Relaxed surfaces of FeNaPd6 (Fm-3m)

Miller indices refer to the conventional cell with roughly a = 7.8 Å. A slab's termination, or an adsorbate's site, needn't be the most stable one. Unless it was free, the lattice is the bulk crystal's, which may come from another functional.

A (111) slab (3 Fe, 3 Na and 18 Pd atoms, net moment 15.6 μB), relaxed in r2SCAN with the first 8 atoms held:
24
Lattice="5.5212 0 0 -2.7606 4.7815 0 0 0 26.0901" pbc="T T F"
Na 0 0 11.918
Pd 2.761 0 11.918
Pd -1.38 2.391 11.918
Pd 1.38 2.391 11.918
Pd 0 1.594 14.172
Fe 2.761 1.594 14.172
Pd -1.38 3.985 14.172
Pd 1.38 3.985 14.172
Na 2.761 1.594 6.609
Pd 0 1.623 7.521
Pd -1.355 3.97 7.521
Pd 1.355 3.97 7.521
Pd 1.407 0.812 9.65
Pd 4.114 0.812 9.65
Pd 2.761 3.157 9.65
Fe 0 3.188 9.726
Pd 1.389 0.802 16.419
Pd 4.132 0.802 16.419
Pd 2.761 3.178 16.419
Na 0 3.188 16.464
Fe 0 0 18.459
Pd 2.761 0.011 18.718
Pd 1.39 2.385 18.718
Pd 4.131 2.385 18.718

A (110) slab (4 Fe, 4 Na and 24 Pd atoms, net moment 21.4 μB), relaxed in r2SCAN:
32
Lattice="5.5212 0 0 0 7.8081 0 0 0 25.8624" pbc="T T F"
Pd 1.399 2.158 7.579
Pd 4.122 2.158 7.579
Na 2.761 7.302 7.961
Pd 0 4.09 8.734
Pd 0 0.016 8.9
Fe 2.761 3.834 9.05
Pd 1.404 5.887 10.122
Pd 4.117 5.887 10.122
Pd 1.396 1.902 10.183
Pd 4.125 1.902 10.183
Na 0 3.913 11.51
Pd 2.761 7.789 11.504
Pd 2.761 3.916 11.586
Fe 0 7.791 11.573
Pd 1.379 1.955 12.924
Pd 4.142 1.955 12.924
Pd 1.382 5.859 12.939
Pd 4.139 5.859 12.939
Pd 0 0.012 14.276
Fe 2.761 3.887 14.289
Na 2.761 0.009 14.352
Pd 0 3.885 14.358
Pd 1.356 1.983 15.741
Pd 4.165 1.983 15.741
Pd 1.364 5.806 15.679
Pd 4.157 5.806 15.679
Fe 0 7.738 16.813
Pd 2.761 3.92 16.962
Pd 2.761 0.186 17.128
Na 0 3.398 17.901
Pd 1.362 6.062 18.283
Pd 4.16 6.062 18.283

A (100) slab (3 Fe, 3 Na and 18 Pd atoms, net moment 15.3 μB), relaxed in r2SCAN with the first 8 atoms held:
24
Lattice="5.5212 0 0 0 5.5212 0 0 0 24.5802" pbc="T T F"
Pd 1.38 1.38 11.314
Pd 4.141 1.38 11.314
Pd 1.38 4.141 11.314
Pd 4.141 4.141 11.314
Na 0 0 13.266
Pd 2.761 0 13.266
Pd 0 2.761 13.266
Fe 2.761 2.761 13.266
Pd 1.345 1.345 7.46
Pd 4.176 1.345 7.46
Pd 1.345 4.176 7.46
Pd 4.176 4.176 7.46
Fe 0 0 9.34
Na 2.761 2.761 9.349
Pd 2.761 0 9.374
Pd 0 2.761 9.374
Pd 1.419 1.419 15.239
Pd 4.102 1.419 15.239
Pd 1.419 4.102 15.239
Pd 4.102 4.102 15.239
Fe 0 0 16.83
Pd 2.761 0 17.101
Pd 0 2.761 17.101
Na 2.761 2.761 17.855

A (331) slab (6 Fe, 6 Na and 36 Pd atoms, net moment 31.5 μB), relaxed in r2SCAN with the first 20 atoms held:
48
Lattice="5.5212 0 0 2.7606 12.0331 0 0 0 25.5679" pbc="T T F"
Na 2.761 0.633 10.993
Pd 5.521 0.633 10.993
Pd 4.141 6.65 10.993
Pd 6.901 6.65 10.993
Pd 1.38 2.85 11.888
Pd 4.141 2.85 11.888
Pd 2.761 8.867 11.888
Fe 5.521 8.867 11.888
Pd 2.761 5.067 12.784
Na 5.521 5.067 12.784
Pd 4.141 11.083 12.784
Pd 6.901 11.083 12.784
Pd 2.761 1.267 13.68
Fe 5.521 1.267 13.68
Pd 4.141 7.283 13.68
Pd 6.901 7.283 13.68
Pd 1.38 3.483 14.575
Pd 4.141 3.483 14.575
Na 2.761 9.5 14.575
Pd 5.521 9.5 14.575
Na 5.521 3.61 6.947
Pd 2.761 3.871 7.741
Na 2.761 8.619 8.219
Pd 5.521 11.941 8.306
Pd 1.381 6.019 8.413
Pd 4.141 6.019 8.413
Fe 5.521 0.024 8.615
Pd 1.363 2.114 9.109
Pd 4.158 2.114 9.109
Pd 5.521 8.237 9.307
Pd 5.521 4.33 10.01
Pd 4.13 10.399 10.061
Pd 6.912 10.399 10.061
Fe 2.761 4.448 10.212
Fe 2.761 5.723 15.378
Pd 5.521 5.768 15.412
Pd 4.131 11.786 15.453
Pd 6.911 11.786 15.453
Pd 5.521 1.946 16.389
Pd 4.152 7.828 16.417
Pd 6.89 7.828 16.417
Na 2.761 1.995 16.711
Fe 5.521 10.137 16.998
Pd 1.398 4.406 17.128
Pd 4.124 4.406 17.128
Pd 2.761 9.95 17.232
Pd 4.146 12.004 18.104
Pd 6.896 12.004 18.104
